Relaxed point defects in P (P-1)

Each is one defect in a periodic cell, named by the atoms that it adds and removes. Nearby atoms may have rearranged, and its site needn't be the most stable one. Unless it was free, the lattice is the bulk crystal's, which may come from another functional.

One interstitial S atom (P48S), loosely relaxed in r2SCAN+rVV10:
49
Lattice="10.9838 -0.0167 0.0435 -3.4866 -10.5867 -0.0738 -3.6575 1.1979 -10.7616" pbc="T T T"
P 0.251 -2.249 -10.552
P 5.906 -2.106 -10.541
P 1.09 -7.587 -10.319
P 1.726 -5.499 -10.327
P -3.846 -5.477 -10.098
P -5.1 -7 -9.163
P 3.788 -9.598 -8.867
P 0.246 -6.176 -8.874
P 2.053 0.807 -8.799
S 4.422 -4.26 -8.162
P -2.218 -2.417 -7.936
P 3.346 -2.384 -7.946
P -2.441 -8.245 -7.674
P 2.966 -8.163 -7.437
P 0.426 0.249 -7.444
P 5.811 0.335 -7.309
P -2.369 -4.422 -7.088
P 1.55 -3.261 -6.978
P 4.352 -9.709 -6.76
P -1.129 -9.694 -6.702
P 7.131 -2.927 -6.527
P 3.239 -4.57 -6.36
P -1.807 -2.729 -5.815
P 3.171 -2.437 -5.723
P 6.046 -6.712 -5.254
P 0.594 -6.897 -5.061
P 0.63 -4.898 -4.172
P -3.187 -6.179 -4.091
P 6.02 -4.928 -3.985
P -0.652 0.344 -4.041
P 4.864 0.312 -3.866
P 2.265 -6.303 -3.785
P 6.452 -1.147 -3.517
P -2.149 -9.651 -3.411
P 3.363 -9.609 -3.295
P 0.708 -1.154 -3.228
P 5.972 -6.915 -3.078
P 0.3 -6.65 -2.907
P -3.684 -10.249 -1.976
P 9.084 -3.476 -1.903
P 3.629 -2.992 -1.91
P 5.547 -0.089 -1.835
P 2.021 -3.944 -0.776
P 8.369 -1.757 -0.746
P 7.509 -3.732 -0.413
P 2.538 -1.857 -0.388
P -2.029 -7.34 -0.317
P -0.302 -8.676 -0.21
P 3.363 -7.236 -0.224

One interstitial S atom (P48S, charge +1, atomic moments summing to 0.6 μB), loosely relaxed in r2SCAN+rVV10:
49
Lattice="10.9838 -0.0167 0.0435 -3.4866 -10.5867 -0.0738 -3.6575 1.1979 -10.7616" pbc="T T T"
P 0.267 -2.255 -10.597
P 5.931 -2.071 -10.493
P 1.058 -7.623 -10.355
P 1.707 -5.541 -10.289
P -3.867 -5.491 -10.143
P -5.196 -6.92 -9.151
P 3.786 -9.594 -8.863
P 0.214 -6.264 -8.862
P 2.025 0.869 -8.862
S 4.544 -4.052 -7.954
P -2.181 -2.441 -7.986
P 3.349 -2.265 -7.952
P -2.545 -8.286 -7.681
P 0.452 0.173 -7.505
P 2.929 -8.179 -7.428
P 5.83 0.307 -7.297
P -2.385 -4.445 -7.139
P 1.649 -3.402 -7.015
P -1.129 -9.668 -6.765
P 4.359 -9.689 -6.754
P 7.233 -2.863 -6.483
P 3.389 -4.564 -6.187
P -1.665 -2.8 -5.881
P 3.052 -2.392 -5.717
P 6.055 -6.705 -5.274
P 0.605 -6.967 -5.005
P 0.679 -4.901 -4.271
P -3.165 -6.194 -4.129
P -0.658 0.339 -4.069
P 6.066 -4.913 -3.998
P 4.864 0.27 -3.875
P 2.245 -6.336 -3.697
P -2.156 -9.642 -3.449
P 6.446 -1.177 -3.444
P 3.354 -9.63 -3.299
P 0.723 -1.154 -3.277
P 5.983 -6.902 -3.1
P 0.233 -6.529 -2.889
P -3.671 -10.266 -2.004
P 3.617 -3.006 -1.951
P 9.08 -3.611 -1.824
P 5.511 -0.058 -1.818
P 2.02 -3.942 -0.79
P 8.412 -1.778 -0.801
P 2.556 -1.855 -0.419
P -2.123 -7.222 -0.298
P 7.507 -3.701 -0.318
P -0.501 -8.686 -0.228
P 3.344 -7.231 -0.206

One interstitial S atom (P48S, charge +2), loosely relaxed in r2SCAN+rVV10:
49
Lattice="10.9838 -0.0167 0.0435 -3.4866 -10.5867 -0.0738 -3.6575 1.1979 -10.7616" pbc="T T T"
P -3.844 -6.083 -10.596
P 1.027 -6.875 -10.496
P -6.042 -6.446 -10.519
P -1.099 -2.064 -10.365
P -4.767 -3.179 -10.233
P 4.861 -1.457 -10.233
P 2.303 0.601 -10.064
P -4.072 -8.204 -9.992
P 1.16 -4.735 -10.045
P 4.34 -4.347 -9.972
P -0.169 -6.014 -8.87
P 7.025 0.975 -8.897
P -2.232 -8.599 -8.778
P -4.802 -6.575 -8.695
S 3.426 -2.078 -8.632
P 0.824 -0.184 -8.641
P 2.894 0.073 -8.005
P 2.858 -7.858 -7.864
P -2.826 -3.854 -7.305
P -2.212 -1.756 -7.156
P 4.507 -9.074 -7.085
P 4.835 -2.555 -7
P 5.955 0.736 -6.998
P 2.196 -4.112 -6.588
P 4.348 -4.621 -6.454
P -1.095 -3.305 -6.093
P 1.507 -6.067 -5.5
P 7.884 -2.761 -5.382
P 3.536 -2.919 -5.269
P -3.376 -9.557 -5.202
P 1.009 -0.889 -4.603
P 5.562 -7.007 -4.382
P 0.935 -9.512 -4.223
P 7.401 -5.867 -4.132
P 0.073 -5.884 -3.841
P -0.876 -0.281 -3.676
P 1.414 -4.179 -3.61
P 3.023 -9.382 -3.538
P 2.262 -6.175 -3.451
P 5.478 -0.717 -3.466
P -2.498 -9.843 -3.214
P 5.606 -5.263 -3.044
P 6.643 -7.107 -2.489
P 1.409 -9.744 -2.11
P 3.267 -2.567 -1.538
P 1.226 -3.507 -1.298
P 8.276 -4.257 -0.981
P 1.623 -1.478 -0.617
P 3.01 -6.755 -0.202

One interstitial S atom (P48S, charge -1, atomic moments summing to 0.5 μB), loosely relaxed in r2SCAN+rVV10:
49
Lattice="10.9838 -0.0167 0.0435 -3.4866 -10.5867 -0.0738 -3.6575 1.1979 -10.7616" pbc="T T T"
P -0.33 -6.031 -10.758
P -4.462 -7.364 -10.739
P 0.417 -2.258 -10.605
P 5.942 -1.942 -10.64
P 1.091 -7.632 -10.33
P -3.87 -5.425 -9.954
P 1.573 -5.569 -9.787
P 5.127 -6.207 -9.5
P 7.381 0.921 -8.757
P 0.016 -6.66 -8.698
P 2.601 -0.33 -8.554
P -2.596 -8.624 -8.231
P -2.125 -2.441 -7.912
P 3.382 -2.371 -7.868
P 0.626 -0.21 -7.607
P 3.003 -8.244 -7.43
P 6.028 0.212 -7.19
S -3.877 -7.555 -7.106
P 1.625 -3.386 -6.993
P 7.004 -3.25 -7.026
P -2.145 -4.391 -6.911
P -1.179 -9.702 -6.812
P 4.554 -9.614 -6.752
P 3.377 -4.574 -6.413
P -2.368 -2.545 -5.753
P 3.137 -2.504 -5.686
P 0.587 -6.831 -5
P 5.959 -5.054 -4.373
P 5.77 -7.229 -4.298
P 2.4 -5.858 -4.252
P -0.529 0.217 -4.159
P 0.462 -4.872 -4.035
P 4.794 0.422 -3.929
P -3.349 -6.262 -3.749
P -2.17 -9.595 -3.371
P 3.323 -9.678 -3.293
P 6.151 -1.169 -3.31
P 0.846 -1.138 -3.145
P 0.847 -6.655 -2.827
P 5.862 -6.06 -2.429
P -3.784 -10.262 -2.051
P 3.592 -3.187 -1.954
P 9.073 -3.17 -2.001
P 5.301 0.187 -1.814
P -1.678 -6.746 -0.819
P 2.068 -3.916 -0.573
P 8.108 -1.743 -0.65
P 7.644 -3.873 -0.509
P 2.738 -1.841 -0.45

One interstitial N atom (NP48, charge -1), loosely relaxed in r2SCAN+rVV10:
49
Lattice="10.9838 -0.0167 0.0435 -3.4866 -10.5867 -0.0738 -3.6575 1.1979 -10.7616" pbc="T T T"
P 1.808 -7.194 -10.623
P 5.667 -1.667 -10.556
P -4.318 -7.706 -10.521
P 4.491 0.264 -10.517
P 1.614 -5.048 -10.22
P 0.013 -2.245 -10.119
P -3.692 -5.671 -10.036
N 3.534 0.323 -9.208
P 1.971 0.746 -9.209
P 0.46 -6.494 -9.05
P -5.263 -6.628 -8.871
P 3.894 -9.618 -8.742
P 3.385 -2.771 -8.03
P -2.324 -2.38 -7.676
P -2.169 -8.548 -7.542
P 0.769 -0.092 -7.493
P 2.914 -8.313 -7.287
P 6.053 0.127 -7.157
P 6.916 -3.582 -7.061
P -2.073 -4.43 -6.962
P 3.372 -4.654 -6.911
P 1.64 -3.331 -6.839
P 4.53 -9.64 -6.653
P 2.334 0.612 -6.106
P 3.498 -2.747 -5.851
P -2.675 -2.849 -5.577
P 6.413 -6.611 -5.116
P 0.371 -6.563 -5.038
P -0.503 -0.486 -4.46
P -2.356 -9.576 -4.3
P 1.569 -9.727 -4.118
P 2.278 -6.272 -4.023
P 0.728 -4.733 -3.891
P -3.121 -5.937 -3.663
P 5.891 -5.027 -3.696
P 5.883 -1.082 -3.515
P 1.251 -1.024 -3.301
P 3.499 -9.849 -3.099
P 6.112 -7.095 -3.012
P 0.466 -6.639 -2.858
P -0.596 -0.327 -2.217
P 1.675 -10.338 -2.014
P -1.286 -2.502 -1.96
P 3.662 -3.13 -1.514
P 7.641 -2.638 -1.197
P 1.93 -4.036 -0.538
P 3.625 -7.343 -0.39
P -1.997 -7.216 -0.172
P 2.375 -1.919 -0.227

One interstitial N atom (NP48, charge +1), loosely relaxed in r2SCAN+rVV10:
49
Lattice="10.9838 -0.0167 0.0435 -3.4866 -10.5867 -0.0738 -3.6575 1.1979 -10.7616" pbc="T T T"
P -5.022 -7.687 -10.719
P 5.492 -2.552 -10.627
P 1.877 -5.454 -10.436
P 1.823 -7.624 -10.183
P -4.991 -5.984 -9.324
P 2.372 0.934 -9.158
P 0.671 -6.322 -8.838
P -2.493 -8.331 -8.155
P 3.209 -2.494 -7.968
P 0.76 0.077 -7.952
P -1.838 -2.467 -7.857
P 3.71 -7.089 -7.544
P -3.756 -3.378 -7.331
P -1.038 -9.517 -7.047
P -1.905 -4.497 -7.04
P 3.419 -9.126 -6.576
P 3.941 -4.053 -6.634
P 1.823 -3.479 -6.591
P 5.359 -7.973 -6.32
P 2.458 -7.363 -5.779
P -2.351 -2.782 -5.755
P 3.353 -2.121 -5.812
P 0.312 -6.937 -5.449
P -3.339 -6.823 -4.738
P 4.949 -6.916 -4.447
N 3.222 -6.822 -4.361
P -0.692 0.151 -4.321
P 0.528 -5.29 -3.978
P 6.282 -5.272 -4.016
P 4.999 0.29 -3.905
P -2.081 -10.159 -3.848
P 0.487 -1.558 -3.665
P 6.174 -1.479 -3.408
P 0.333 -7.397 -3.273
P 3.45 -10.082 -2.965
P 2.258 -6.314 -3.044
P 6.475 -7.233 -2.921
P -0.073 -0.007 -2.226
P 3.016 -3.033 -2.076
P 8.883 -3.383 -2.004
P 5.217 -0.306 -1.819
P 1.516 -3.873 -0.72
P 7.142 -3.529 -0.689
P -1.997 -6.903 -0.62
P 8.466 -1.794 -0.557
P 2.446 -1.954 -0.262
P 3.713 -7.777 -0.154
P 0.119 -7.295 -0.193
P 3.618 -3.799 -0.122

One interstitial N atom (NP48, atomic moments summing to 0.5 μB), loosely relaxed in r2SCAN+rVV10:
49
Lattice="10.9838 -0.0167 0.0435 -3.4866 -10.5867 -0.0738 -3.6575 1.1979 -10.7616" pbc="T T T"
P -4.349 -7.529 -10.642
P 0.36 -2.438 -10.561
P 1.306 -7.693 -10.513
P 5.946 -2.111 -10.42
P 1.839 -5.587 -10.347
P -3.741 -5.466 -10.268
P -1.472 -9.542 -8.983
P 3.802 -9.346 -8.866
P 0.497 -6.485 -8.879
P -5.198 -6.429 -8.948
P 3.391 -2.334 -7.935
P -2.138 -2.311 -7.838
P -2.524 -8.181 -7.622
P 0.483 0.274 -7.563
P 5.907 0.335 -7.365
P -2.111 -4.415 -7.25
P 3.078 -8.195 -7.154
P 3.297 -4.363 -7.137
P 1.544 -3.069 -7.036
P 4.487 -9.83 -6.853
P -1.088 -9.622 -6.832
P 7.09 -3.233 -6.847
P 3.281 -2.648 -5.778
P -2.083 -2.843 -5.728
P 0.432 -7.148 -4.793
P 4.888 -6.298 -4.757
P -2.956 -6.246 -4.596
P 0.435 -5.013 -4.517
P -0.457 0.173 -4.079
P 5.017 0.271 -4.084
N 3.473 -6.218 -4.028
P 6.545 -4.997 -3.471
P -1.962 -9.869 -3.406
P 3.501 -9.698 -3.43
P 0.914 -1.377 -3.39
P 2.055 -6.281 -3.271
P -0.999 -6.231 -3.334
P 6.413 -1.218 -3.315
P 6.509 -7.102 -3.143
P -1.7 -3.2 -1.856
P 3.697 -3.01 -1.871
P -0.001 -0.005 -1.95
P 5.466 0.207 -1.947
P 2.057 -3.895 -0.732
P 7.7 -3.971 -0.509
P 8.203 -1.85 -0.49
P 3.465 -7.356 -0.165
P -2.095 -7.095 -0.23
P 2.778 -1.893 -0.225

One interstitial N atom (NP48, charge +3), loosely relaxed in r2SCAN+rVV10:
49
Lattice="10.9838 -0.0167 0.0435 -3.4866 -10.5867 -0.0738 -3.6575 1.1979 -10.7616" pbc="T T T"
P -4.26 -7.22 -10.393
P 5.983 -2.111 -10.396
P 0.236 -2.333 -10.275
P 3.854 -2.627 -10.247
P 4.475 -0.533 -10.239
P 0.387 -6.344 -9.623
P -2.578 0.597 -9.023
P 3.584 -8.219 -8.897
P 5.583 -5.894 -8.938
P 1.698 0.387 -8.434
N 4.57 -7.052 -8.039
P -2.013 -8.166 -7.714
P 6.803 0.626 -7.464
P -2.801 -2.716 -7.423
P -0.226 -9.338 -7.243
P -1.678 -4.526 -6.954
P -2.045 0.761 -6.887
P 4.455 -2.04 -6.784
P -0.732 -2.567 -6.659
P 5.246 -7.654 -6.629
P 3.927 -4.19 -6.568
P 1.335 0.685 -6.299
P 6.747 -6.539 -5.538
P -2.347 -3.196 -5.327
P 2.9 -2.64 -5.346
P 5.289 -4.979 -4.977
P 4.722 -7.066 -4.592
P 4.93 -2.094 -4.613
P -0.816 -6.983 -4.499
P 0.805 -5.503 -3.931
P 4.518 -0.04 -3.759
P 3.173 -10.068 -3.558
P -4.334 -10.021 -3.492
P -1.208 -5.308 -3.195
P 0.323 -1.265 -3.186
P -2.281 -9.91 -2.741
P 0.289 -7.187 -2.633
P 5.687 -0.734 -1.981
P 2.197 -9.116 -1.801
P 4.013 -3.76 -1.693
P -0.364 -0.176 -1.413
P 8.298 -2.898 -1.316
P 5.134 -7.028 -0.79
P 2.884 -2.106 -0.827
P 2.996 -6.838 -0.614
P -0.522 -6.4 -0.613
P 2.109 -4.153 -0.647
P 4.21 -8.986 -0.496
P -2.454 -7.427 -0.294

One interstitial N atom (NP48, charge -3), loosely relaxed in r2SCAN+rVV10:
49
Lattice="10.9838 -0.0167 0.0435 -3.4866 -10.5867 -0.0738 -3.6575 1.1979 -10.7616" pbc="T T T"
P 5.997 -2.161 -10.704
P 0.407 -1.938 -10.618
P 1.037 -7.52 -10.399
P -4.357 -7.336 -10.27
P 2.035 -5.585 -10.311
P -3.738 -5.258 -10.029
P 0.418 -6.04 -8.905
P 3.982 -9.406 -8.844
P 2.197 0.358 -8.654
P 5.682 -6.013 -8.565
P -2.025 -8.245 -8.189
P -2.37 -2.541 -7.969
P 3.756 -2.62 -7.654
P 2.88 -8.153 -7.42
P 5.98 0.278 -7.445
P 1.678 -3.153 -7.252
P 0.47 0.562 -7.335
N -4.485 -6.199 -7.228
P 4.382 -9.557 -6.691
P -1.028 -9.484 -6.691
P -1.873 -4.161 -6.599
P 3.249 -4.458 -6.502
P 7.302 -3.02 -6.246
P -4.516 -7.097 -5.889
P -1.726 -2.082 -5.918
P 2.961 -2.475 -5.617
P 1.826 -6.488 -4.527
P -0.334 -6.881 -4.386
P 5.168 -6.211 -4.221
P 7.356 -5.937 -4.15
P 4.802 0.184 -3.959
P -4.264 -9.492 -3.795
P 3.23 -9.569 -3.42
P 0.53 -5.191 -3.329
P -2.158 -9.801 -3.222
P 6.36 -1.15 -3.206
P 0.68 -1.316 -3.128
P 6.385 -7.393 -2.858
P 0.355 -7.132 -2.307
P 3.805 -3.332 -2.029
P 8.962 -3.169 -2
P 1.846 -10.347 -1.925
P -0.215 0.165 -1.777
P 2.571 -1.803 -1.091
P -1.499 -7.002 -0.86
P 2.187 -3.904 -0.705
P 7.618 -3.956 -0.459
P 8.171 -1.84 -0.45
P 3.622 -6.921 -0.259

One interstitial Be atom (BeP48, charge +2), loosely relaxed in r2SCAN+rVV10:
49
Lattice="10.9838 -0.0167 0.0435 -3.4866 -10.5867 -0.0738 -3.6575 1.1979 -10.7616" pbc="T T T"
P -4.631 -5.372 -10.743
P 0.248 -2.179 -10.488
P 5.862 -2.21 -10.463
P 1.284 -7.491 -10.442
P -4.154 -7.525 -10.334
Be 3.412 -7.259 -9.388
P 1.907 -5.536 -9.386
P -0.064 -6.413 -9.108
P -5.423 -6.362 -8.991
P 3.77 -9.532 -8.94
P 2.022 0.962 -8.83
P -2.259 -2.34 -7.871
P 3.473 -2.481 -7.816
P -2.541 -8.296 -7.52
P 0.485 0.151 -7.521
P 5.814 0.391 -7.39
P 2.977 -8.136 -7.288
P -2.28 -4.396 -7.134
P 4.432 -9.691 -6.879
P 1.642 -3.195 -6.855
P 6.974 -3.115 -6.752
P -1.109 -9.732 -6.742
P 3.516 -4.325 -6.635
P -2.138 -2.735 -5.722
P 3.282 -2.404 -5.635
P 0.676 -6.85 -5.139
P 6.167 -6.764 -5.074
P -0.543 0.173 -4.277
P -3.017 -6.038 -4.086
P 2.433 -6.227 -3.967
P 0.659 -4.953 -4.046
P 4.998 0.355 -3.97
P 6.078 -4.97 -3.819
P -2.19 -9.687 -3.411
P 0.899 -1.248 -3.428
P 3.504 -9.631 -3.336
P 6.398 -1.15 -3.215
P 0.601 -6.862 -2.962
P 6.321 -6.946 -2.908
P -0.314 0.014 -2.122
P 1.976 -10.307 -1.914
P 9.137 -3.219 -1.843
P 3.581 -2.899 -1.841
P 2.026 -3.948 -0.71
P 7.579 -4.018 -0.529
P -2.42 -8.136 -0.374
P 8.106 -1.908 -0.42
P 4.224 -6.754 -0.337
P 2.451 -1.852 -0.28

One interstitial Be atom (BeP48), loosely relaxed in r2SCAN+rVV10:
49
Lattice="10.9838 -0.0167 0.0435 -3.4866 -10.5867 -0.0738 -3.6575 1.1979 -10.7616" pbc="T T T"
Be 2.217 -8.163 -10.483
P -5.679 -6.469 -10.472
P 0.459 -2.292 -10.384
P -4.061 -7.917 -10.246
P 1.68 -6.074 -10.214
P -0.449 -6.642 -9.989
P 2.857 -9.597 -9.02
P -4.271 -6.269 -8.819
P 2.009 0.784 -8.316
P -2.655 -2.01 -8.159
P -1.733 -3.928 -7.604
P 3.951 -2.529 -7.643
P 3.99 -8.43 -7.5
P 3.531 -4.658 -7.352
P 1.864 -8.73 -7.231
P 0.214 0.446 -7.127
P 1.953 -3.18 -7.046
P -2.023 -8.388 -6.811
P 7.276 -3.403 -6.799
P 2.196 0.21 -6.22
P 6.757 0.43 -6.208
P -1.94 -2.339 -6.12
P 0.394 -6.029 -5.555
P 3.621 -3.305 -5.631
P 6.098 -6.927 -4.806
P -3.24 -5.502 -4.524
P 3.516 -9.464 -4.141
P 2.023 -6.11 -4.102
P 0.411 -4.654 -3.854
P -0.625 0.275 -3.679
P 5.792 -5.142 -3.579
P 0.019 -6.777 -3.535
P 1.464 -9.911 -3.446
P 6.454 -0.915 -3.315
P -2.108 -9.887 -2.925
P 7.043 -6.756 -2.827
P 0.402 -1.237 -2.449
P 8.689 -3.17 -1.929
P 3.872 -2.785 -1.682
P -3.837 -9.99 -1.634
P 5.726 -0.035 -1.426
P 3.941 -7.157 -1.167
P 2.378 -4.121 -0.8
P 3.918 -9.294 -0.727
P 7.482 -4.263 -0.469
P 0.04 -7.063 -0.104
P 9.611 -3.9 -0.084
P 2.547 -2.055 -0.107
P 8.193 -2.252 0

One interstitial Be atom (BeP48, charge +1, atomic moments summing to 0.5 μB), loosely relaxed in r2SCAN+rVV10:
49
Lattice="10.9838 -0.0167 0.0435 -3.4866 -10.5867 -0.0738 -3.6575 1.1979 -10.7616" pbc="T T T"
P -4.569 -5.37 -10.639
P 1.349 -7.53 -10.519
P 0.244 -2.174 -10.452
P 5.83 -2.153 -10.453
P -4.18 -7.514 -10.238
Be 3.397 -7.267 -9.392
P 1.9 -5.547 -9.388
P -0.062 -6.49 -9.201
P 3.704 -9.51 -9.096
P 5.499 -6.352 -8.879
P 2.048 0.919 -8.791
P -2.269 -2.291 -7.875
P 3.483 -2.538 -7.774
P -2.535 -8.343 -7.499
P 0.524 0.1 -7.469
P 5.83 0.497 -7.417
P 3.046 -8.033 -7.278
P -2.302 -4.378 -7.234
P 4.466 -9.672 -7.053
P 1.642 -3.251 -6.841
P 6.971 -3.097 -6.776
P -1.075 -9.749 -6.706
P 3.508 -4.37 -6.575
P -2.131 -2.781 -5.753
P 3.255 -2.433 -5.602
P 0.701 -6.825 -5.096
P 6.191 -6.78 -5.098
P -0.566 0.14 -4.261
P -2.976 -6.032 -4.156
P 0.604 -4.941 -3.988
P 4.998 0.42 -4.002
P 2.376 -6.209 -3.827
P 6.111 -4.994 -3.834
P -2.207 -9.74 -3.389
P 3.508 -9.588 -3.372
P 0.864 -1.296 -3.43
P 6.391 -1.102 -3.275
P 6.412 -6.966 -2.936
P 0.491 -6.848 -2.925
P -0.326 -0.031 -2.104
P 1.99 -10.274 -1.948
P 9.08 -3.244 -1.833
P 3.645 -2.905 -1.813
P 2.034 -3.898 -0.711
P 7.557 -4.032 -0.477
P -2.412 -8.088 -0.352
P 4.235 -6.79 -0.374
P 8.039 -1.907 -0.443
P 2.505 -1.808 -0.294

One interstitial Be atom (BeP48, charge -1, atomic moments summing to 0.5 μB), loosely relaxed in r2SCAN+rVV10:
49
Lattice="10.9838 -0.0167 0.0435 -3.4866 -10.5867 -0.0738 -3.6575 1.1979 -10.7616" pbc="T T T"
P -5.943 -6.003 -10.679
P -0.41 -6.027 -10.643
P -3.847 -5.348 -10.489
P 0.47 -2.09 -10.286
P 1.112 -7.498 -10.099
P 1.615 -5.377 -10.133
P -4.433 -7.427 -10.035
P 3.909 -9.576 -9.127
P -1.427 -9.579 -9.004
P 0.292 -6.152 -8.576
P 5.406 -6.306 -8.48
Be -4.006 -4.69 -8.388
P 6.694 -2.571 -7.839
P -2.085 -2.517 -7.712
P 3.412 -8.091 -7.597
P 3.364 -2.683 -7.586
P -2.251 -8.212 -7.505
P 6.095 0.247 -7.478
P 0.655 0.269 -7.433
P 4.68 -9.8 -7.104
P -2.347 -4.606 -6.995
P -0.801 -9.734 -6.921
P 3.077 -4.596 -6.559
P 1.445 -3.151 -6.636
P 7.721 -2.881 -5.908
P 3.209 -2.738 -5.41
P 6.081 -6.924 -5.076
P 0.892 -6.924 -4.964
P -0.597 0.018 -4.157
P 4.938 0.253 -4.05
P -3.169 -6.325 -3.921
P 6.05 -5.069 -3.924
P 0.579 -5.124 -3.758
P -2.115 -9.802 -3.643
P 3.454 -9.757 -3.461
P 2.268 -6.437 -3.333
P 0.799 -1.272 -3.08
P 6.255 -1.228 -3.14
P 5.97 -6.994 -2.891
P 0.249 -7.071 -2.838
P 8.911 -3.176 -2.157
P -3.633 -10.171 -2.119
P 1.904 -10.217 -1.987
P 3.838 -3.17 -1.685
P 8.398 -1.737 -0.595
P 7.68 -3.795 -0.465
P 2.25 -3.955 -0.419
P 2.737 -1.825 -0.348
P 9.796 -3.355 -0.166

One interstitial Be atom (BeP48, charge -2), relaxed in r2SCAN+rVV10:
49
Lattice="10.9838 -0.0167 0.0435 -3.4866 -10.5867 -0.0738 -3.6575 1.1979 -10.7616" pbc="T T T"
P -4.115 -5.581 -10.717
P 4.81 -6.424 -10.564
P -0.255 -5.846 -10.498
P 6.036 -2.179 -10.424
P -4.423 -7.595 -9.918
P 0.418 -7.278 -8.899
P 7.353 0.712 -8.856
P -5.088 -5.852 -8.81
P 2.642 0.318 -8.783
P -1.541 -8.219 -8.367
P 0.089 -5.142 -8.435
P 3.346 -2.837 -8.154
P -2.443 -2.882 -8.019
P -2.028 -5.025 -7.653
P 3.484 -8.201 -7.574
P 0.994 -0.268 -7.441
P 4.881 -9.787 -6.997
P 6.223 0.39 -7.021
P 1.614 -2.387 -6.863
P -0.799 -9.607 -6.791
Be 5.774 -4.935 -6.637
P 3.637 -4.427 -6.646
P 6.972 -3.145 -6.453
P 3.692 -2.276 -6.091
P -1.893 -3.511 -6.02
P 6.059 -6.594 -5.265
P 1.119 -6.706 -5.239
P -0.819 -6.443 -4.242
P -3.957 -9.961 -4.077
P 0.755 -4.928 -4.052
P 4.459 -6.003 -3.827
P 4.884 0.307 -3.736
P 6.485 -5.388 -3.46
P 0.985 -0.972 -3.546
P 3.482 -9.735 -3.436
P -2.082 -9.488 -3.071
P 0.968 -6.86 -3.061
P 6.302 -1.223 -3.135
P 5.674 -7.123 -2.302
P 3.527 -2.962 -2.115
P -1.344 -3.275 -1.892
P -0.14 -0.011 -1.949
P 2.179 -10.282 -1.771
P 7.994 -4.222 -0.755
P 8.282 -2.062 -0.658
P 2.234 -3.803 -0.583
P 2.778 -1.687 -0.488
P 5.292 -6.17 -0.363
P 4.289 -3.307 -0.113

One interstitial Co atom (CoP48, charge +1), loosely relaxed in r2SCAN+rVV10:
49
Lattice="10.9838 -0.0167 0.0435 -3.4866 -10.5867 -0.0738 -3.6575 1.1979 -10.7616" pbc="T T T"
P 0.388 -5.886 -10.779
P -5.201 -7.361 -10.594
P -3.814 -5.621 -10.583
P 1.691 -7.66 -10.469
P 4.469 -0.775 -10.46
P 2.281 -5.719 -9.75
Co 3.901 -4.263 -9.556
P 5.452 -2.534 -9.587
P 5.598 -5.811 -9.041
P -1.533 -9.318 -8.852
P 0.662 -6.719 -8.735
P 2.263 -2.825 -8.587
P 7.453 0.679 -8.591
P -3.096 -8.123 -7.894
P -1.831 -2.668 -7.821
P 0.361 0.288 -7.635
P 3.543 -8.293 -7.242
P 3.671 -3.984 -7.154
P 5.804 0.484 -7.161
P -1.928 -4.671 -6.928
P -3.703 -3.389 -6.949
P 3.076 -1.933 -6.752
P -1.59 -9.117 -6.671
P 1.589 -3.58 -6.651
P 7.879 0.408 -6.462
P -2.012 -2.895 -5.648
P 5.849 -6.427 -5.157
P 0.762 -6.852 -5.14
P -3.255 -6.302 -4.087
P -4.09 -9.873 -3.962
P 2.327 -5.993 -3.869
P 0.555 -1.143 -3.891
P 6.199 -4.771 -3.754
P 5.077 -0.1 -3.813
P 0.279 -5.244 -3.738
P -1.989 -9.857 -3.341
P 3.388 -9.618 -3.238
P 0.766 -7.24 -2.987
P 5.862 -6.806 -3.007
P 6.702 -1.188 -2.839
P 3.026 -2.731 -2.362
P -0.009 -0.209 -1.99
P 1.968 -10.385 -1.757
P 9.519 -3.209 -0.92
P 1.99 -3.815 -0.768
P 4.157 -3.511 -0.663
P -2.216 -6.608 -0.571
P 7.482 -3.876 -0.533
P 2.8 -1.819 -0.376

One interstitial Co atom (CoP48, charge -1), loosely relaxed in r2SCAN+rVV10:
49
Lattice="10.9838 -0.0167 0.0435 -3.4866 -10.5867 -0.0738 -3.6575 1.1979 -10.7616" pbc="T T T"
P 5.75 -2.271 -10.58
P 5.117 -5.778 -10.51
P 0.314 -2.26 -10.541
P -3.679 -5.587 -10.432
P 1.187 -7.542 -10.239
P -4.655 -7.524 -10.067
P 1.654 -5.425 -9.996
P -0.064 -6.28 -8.956
P 2.006 0.931 -8.806
P 7.504 0.948 -8.784
P -4.847 -5.864 -8.611
P -2.118 -2.984 -8.049
P 3.35 -2.568 -7.75
P -2.617 -8.361 -7.522
P 3.158 -8.123 -7.53
P 0.458 0.078 -7.521
P 5.901 0.394 -7.409
P 6.855 -2.893 -7.094
P -1.158 -9.772 -6.725
P 4.408 -9.717 -6.71
P 1.974 -3.934 -6.703
Co 6.216 -5.024 -6.557
P -2.544 -4.598 -6.593
P 4.162 -4.25 -6.618
P -2.307 -2.495 -5.927
P 3.265 -2.562 -5.561
P 6.296 -6.947 -5.372
P 0.351 -6.779 -5.152
P 6.382 -4.796 -4.273
P 4.91 0.329 -4.061
P 2.13 -6.263 -3.989
P -0.595 0.387 -4.017
P 0.328 -5.039 -3.837
P -3.297 -6.457 -3.735
P 3.358 -9.57 -3.376
P -2.118 -9.619 -3.319
P 5.545 -6.6 -3.313
P 6.357 -1.115 -3.305
P 0.76 -1.134 -3.233
P 0.355 -7.045 -2.98
P 1.851 -10.337 -1.995
P -3.671 -10.29 -1.945
P 3.812 -3.108 -1.931
P 9.136 -3.042 -1.947
P 2.139 -3.991 -0.838
P 7.487 -3.869 -0.793
P 2.648 -1.893 -0.521
P 3.544 -7.232 -0.365
P 8.131 -1.811 -0.442
